Relaxed structures from a DFT study of atomic H adsorbed on Cu(100), with half a layer of Cl in fourfold hollows (c(2×2))

They can include metastable forms and reference structures, such as a clean host or a free molecule. Learned potentials proposed many of the starting structures, and made any amorphous part.

A slab (Cl8Cu64H), relaxed in rev-vdW-DF2 with the first 32 atoms held:
73
Lattice="10.204 0 0 0 10.204 0 0 0 24.3192" pbc="T T F"
Cu 1.276 1.276 5.066
Cu 3.826 1.276 5.066
Cu 6.378 1.276 5.066
Cu 8.928 1.276 5.066
Cu 1.276 3.826 5.066
Cu 3.826 3.826 5.066
Cu 6.378 3.826 5.066
Cu 8.928 3.826 5.066
Cu 1.276 6.378 5.066
Cu 3.826 6.378 5.066
Cu 6.378 6.378 5.066
Cu 8.928 6.378 5.066
Cu 1.276 8.928 5.066
Cu 3.826 8.928 5.066
Cu 6.378 8.928 5.066
Cu 8.928 8.928 5.066
Cu 0 0 6.87
Cu 2.551 0 6.87
Cu 5.102 0 6.87
Cu 7.653 0 6.87
Cu 0 2.551 6.87
Cu 2.551 2.551 6.87
Cu 5.102 2.551 6.87
Cu 7.653 2.551 6.87
Cu 0 5.102 6.87
Cu 2.551 5.102 6.87
Cu 5.102 5.102 6.87
Cu 7.653 5.102 6.87
Cu 0 7.653 6.87
Cu 2.551 7.653 6.87
Cu 5.102 7.653 6.87
Cu 7.653 7.653 6.87
Cu 1.275 1.276 8.691
Cu 3.828 1.279 8.683
Cu 6.377 1.256 8.687
Cu 8.927 1.278 8.683
Cu 1.275 3.827 8.685
Cu 3.806 3.828 8.687
Cu 6.377 3.826 8.674
Cu 8.949 3.826 8.687
Cu 1.276 6.378 8.692
Cu 3.829 6.376 8.683
Cu 6.378 6.398 8.686
Cu 8.927 6.375 8.684
Cu 1.276 8.929 8.677
Cu 3.827 8.93 8.692
Cu 6.378 8.929 8.685
Cu 8.929 8.928 8.693
Cu 0 0 10.492
Cu 2.551 0.002 10.492
Cu 5.101 0.003 10.501
Cu 7.654 0.002 10.501
Cu 5.08 2.53 10.521
Cu 7.673 2.529 10.521
Cu 10.2 2.549 10.501
Cu 2.552 2.551 10.501
H 6.377 3.827 10.486
Cu 2.554 5.105 10.501
Cu 5.081 5.124 10.521
Cu 7.675 5.123 10.52
Cu 10.203 5.103 10.501
Cu 0 7.652 10.492
Cu 2.552 7.655 10.492
Cu 5.101 7.652 10.501
Cu 7.655 7.65 10.501
Cl 6.376 1.222 12.191
Cl 1.274 1.264 12.157
Cl 3.771 3.827 12.191
Cl 8.982 3.827 12.191
Cl 1.275 6.391 12.158
Cl 6.377 6.433 12.192
Cl 3.814 8.93 12.158
Cl 8.94 8.93 12.157

A slab (Cl8Cu64H), relaxed in vdW-DF2 with the first 32 atoms held:
73
Lattice="10.6168 0 0 0 10.6168 0 0 0 25.3032" pbc="T T F"
Cu 1.327 1.327 5.271
Cu 3.981 1.327 5.271
Cu 6.636 1.327 5.271
Cu 9.289 1.327 5.271
Cu 1.327 3.981 5.271
Cu 3.981 3.981 5.271
Cu 6.636 3.981 5.271
Cu 9.289 3.981 5.271
Cu 1.327 6.636 5.271
Cu 3.981 6.636 5.271
Cu 6.636 6.636 5.271
Cu 9.289 6.636 5.271
Cu 1.327 9.289 5.271
Cu 3.981 9.289 5.271
Cu 6.636 9.289 5.271
Cu 9.289 9.289 5.271
Cu 0 0 7.148
Cu 2.655 0 7.148
Cu 5.308 0 7.148
Cu 7.963 0 7.148
Cu 0 2.655 7.148
Cu 2.655 2.655 7.148
Cu 5.308 2.655 7.148
Cu 7.963 2.655 7.148
Cu 0 5.308 7.148
Cu 2.655 5.308 7.148
Cu 5.308 5.308 7.148
Cu 7.963 5.308 7.148
Cu 0 7.963 7.148
Cu 2.655 7.963 7.148
Cu 5.308 7.963 7.148
Cu 7.963 7.963 7.148
Cu 1.326 1.329 9.04
Cu 3.983 1.331 9.043
Cu 6.635 1.3 9.031
Cu 9.287 1.33 9.043
Cu 3.954 3.982 9.031
Cu 6.635 3.981 9.011
Cu 9.318 3.981 9.031
Cu 1.328 6.635 9.04
Cu 3.985 6.633 9.043
Cu 9.288 6.632 9.044
Cu 6.636 6.663 9.03
Cu 1.327 9.29 9.033
Cu 3.983 9.291 9.04
Cu 9.289 9.289 9.041
Cu 1.327 3.982 9.051
Cu 6.636 9.29 9.051
Cu 2.652 -0.001 10.9
Cu 5.303 0.01 10.914
Cu 7.967 0.008 10.914
Cu 5.288 2.635 10.929
Cu 7.982 2.634 10.928
Cu 10.607 2.649 10.914
Cu 2.662 2.65 10.914
H 6.635 3.982 10.859
Cu 2.664 5.315 10.914
Cu 5.289 5.329 10.928
Cu 7.983 5.328 10.928
Cu 10.609 5.314 10.914
Cu 0.003 7.965 10.9
Cu 2.654 7.966 10.9
Cu 5.304 7.955 10.914
Cu 7.969 7.953 10.914
Cu 0.002 10.615 10.9
Cl 1.326 1.311 12.641
Cl 1.327 6.653 12.642
Cl 3.965 9.291 12.642
Cl 9.305 9.291 12.641
Cl 6.635 1.263 12.678
Cl 3.915 3.982 12.678
Cl 9.354 3.982 12.678
Cl 6.635 6.702 12.679

A slab (Cl8Cu64H), relaxed in RPBE with the first 32 atoms held:
73
Lattice="10.3882 0 0 0 10.3882 0 0 0 24.7584" pbc="T T F"
Cu 1.299 1.299 5.158
Cu 3.895 1.299 5.158
Cu 6.493 1.299 5.158
Cu 9.089 1.299 5.158
Cu 1.299 3.895 5.158
Cu 3.895 3.895 5.158
Cu 6.493 3.895 5.158
Cu 9.089 3.895 5.158
Cu 1.299 6.493 5.158
Cu 3.895 6.493 5.158
Cu 6.493 6.493 5.158
Cu 9.089 6.493 5.158
Cu 1.299 9.089 5.158
Cu 3.895 9.089 5.158
Cu 6.493 9.089 5.158
Cu 9.089 9.089 5.158
Cu 0 0 6.994
Cu 2.598 0 6.994
Cu 5.194 0 6.994
Cu 7.792 0 6.994
Cu 0 2.598 6.994
Cu 2.598 2.598 6.994
Cu 5.194 2.598 6.994
Cu 7.792 2.598 6.994
Cu 0 5.194 6.994
Cu 2.598 5.194 6.994
Cu 5.194 5.194 6.994
Cu 7.792 5.194 6.994
Cu 0 7.792 6.994
Cu 2.598 7.792 6.994
Cu 5.194 7.792 6.994
Cu 7.792 7.792 6.994
Cu 1.298 1.3 8.849
Cu 3.897 1.302 8.843
Cu 6.493 1.275 8.842
Cu 9.087 1.301 8.844
Cu 1.298 3.896 8.846
Cu 3.872 3.897 8.842
Cu 6.493 3.896 8.832
Cu 9.114 3.896 8.842
Cu 1.299 6.493 8.85
Cu 3.898 6.491 8.844
Cu 6.493 6.517 8.841
Cu 9.088 6.49 8.844
Cu 1.299 9.09 8.835
Cu 3.896 9.091 8.85
Cu 6.493 9.09 8.846
Cu 9.09 9.089 8.85
Cu 0 0 10.68
Cu 2.597 0.002 10.68
Cu 5.192 0.006 10.689
Cu 7.793 0.004 10.689
Cu 2.6 2.597 10.689
Cu 5.178 2.583 10.705
Cu 7.805 2.582 10.704
Cu 10.382 2.595 10.689
H 6.492 3.896 10.66
Cu 2.603 5.198 10.689
Cu 5.18 5.21 10.704
Cu 7.806 5.209 10.704
Cu 10.384 5.196 10.689
Cu 0 7.791 10.68
Cu 2.598 7.793 10.68
Cu 5.192 7.788 10.689
Cu 7.794 7.786 10.689
Cl 6.492 1.242 12.401
Cl 1.297 1.286 12.366
Cl 3.837 3.896 12.401
Cl 9.146 3.896 12.401
Cl 1.298 6.507 12.367
Cl 6.492 6.551 12.402
Cl 3.882 9.091 12.367
Cl 9.102 9.091 12.366
